Relaxed surfaces of BaAg2Te2O8 (C2)

Miller indices refer to the conventional cell with roughly a = 6.8 Å, b = 13.0 Å, c = 5.2 Å, beta = 115.4°. A slab's termination, or an adsorbate's site, needn't be the most stable one. Unless it was free, the lattice is the bulk crystal's, which may come from another functional.

A (11-1) slab (12 Ag, 6 Ba, 48 O and 12 Te atoms), relaxed in r2SCAN with the first 32 atoms held:
78
Lattice="7.4434 0 0 -3.0786 12.8087 0 0 0 28.9088" pbc="T T F"
O -0.405 1.821 12.025
O 1.778 8.226 12.025
Ag 5.075 5.419 12.27
Ag -0.186 11.823 12.27
O 2.064 5.796 12.534
O 4.246 12.2 12.534
O 2.094 1.214 13.068
O 4.276 7.618 13.068
Te 0.347 0.919 13.667
Te 2.529 7.324 13.667
O 5.239 3.837 13.931
O -0.022 10.241 13.931
Ba 2.597 3.727 14.093
Ba 4.779 10.131 14.093
O 5.885 0.923 14.334
O 0.624 7.327 14.334
O 0.235 2.644 14.589
O 2.418 9.048 14.589
Ag 5.903 6.174 14.906
Ag 0.642 12.578 14.906
O 3.063 6.252 15.105
O -2.198 12.656 15.105
Te 5.773 2.644 15.259
Te 0.512 9.049 15.259
O 4.024 2.23 15.749
O -1.237 8.634 15.749
O 6.235 4.17 16.394
O 0.974 10.575 16.394
Ag 2.088 1.363 16.639
Ag 4.271 7.768 16.639
O 6.521 1.741 16.904
O 1.26 8.145 16.904
O 2.877 3.469 8.305
O 4.989 9.926 8.341
O 4.978 5.252 8.863
Ag 6.057 3.378 9.029
O -0.292 11.584 9.169
O 5.923 1.303 9.458
Te 3.287 4.754 9.526
O 0.765 7.894 9.546
Ba 5.576 7.728 9.645
Te -2.025 11.107 9.65
Ba 3.223 1.314 9.807
O 1.355 4.992 9.946
O 0.848 0.196 10.142
O 3.176 6.626 10.135
Ag 1.327 10.132 10.082
O 3.42 11.319 10.076
Te 6.452 0.268 10.92
Te 1.313 6.751 10.885
O 3.744 3.832 11.056
O -1.643 10.131 11.164
O -0.417 6.255 11.411
Ag -0.211 3.932 11.538
O 4.739 0.083 11.561
O 3.546 10.002 17.164
O 1.357 3.568 17.257
Te -0.337 3.279 17.98
Te 1.88 9.666 17.967
O -0.646 12.449 18.009
Ba 4.198 12.365 18.216
Ba 1.996 6.054 18.438
O 4.721 6.466 18.701
O 5.266 3.279 18.855
O -0.379 4.967 18.903
O 0.09 9.648 18.87
O 1.843 11.388 18.896
O 2.589 8.523 19.235
O 0.215 2.073 19.307
Ag 4.911 8.909 19.376
Te -0.121 11.488 19.473
Ag 4.453 1.545 19.832
Te 5.171 5.04 19.802
Ag 2.057 2.933 20.054
O -1.799 11.001 20.092
O 3.38 4.61 20.182
O 0.42 12.708 20.751
O 5.909 5.32 21.395

A (001) slab (6 Ag, 3 Ba, 24 O and 6 Te atoms), relaxed in r2SCAN with the first 13 atoms held:
39
Lattice="6.6677 0 0 -3.3338 6.6551 0 0 0 28.4485" pbc="T T F"
O 0.502 0.515 12.594
O 3.772 4.41 13.022
Ba 5.129 2.134 13.051
Ag 1.795 3.235 13.051
O -0.182 4.41 13.08
Te -1.539 5.686 13.051
O 3.087 0.515 13.508
O -1.93 6.007 14.942
O 1.338 2.113 15.206
Te 2.692 0.838 15.398
Ag 2.692 4.611 15.398
O 4.047 2.113 15.59
O 0.647 6.007 15.854
O 5.351 0.203 7.492
O -2.179 4.542 7.811
Ag -0.088 4.653 8.087
O 1.955 4.202 8.399
Te 3.119 5.701 8.377
O 1.204 0.453 8.766
Ba 3.864 2.058 8.799
O 2.851 5.933 10.252
O -0.585 1.996 10.459
Te 0.847 0.799 10.681
O 2.176 2.105 10.804
Ag 0.705 4.333 10.761
O -1.201 5.983 11.098
O 2.19 0.443 17.214
O -1.069 4.266 17.454
Te 0.138 5.664 17.752
O 1.479 4.385 17.976
Ba 0.268 2.011 18.122
Ag 3.584 4.201 18.065
O 4.676 0.421 18.456
O -0.616 6.023 19.515
O 2.583 2.261 19.599
Te 3.832 1.056 20.17
O 5.359 2.143 20.28
Ag -1.254 4.238 20.516
O 3.804 0.292 21.786
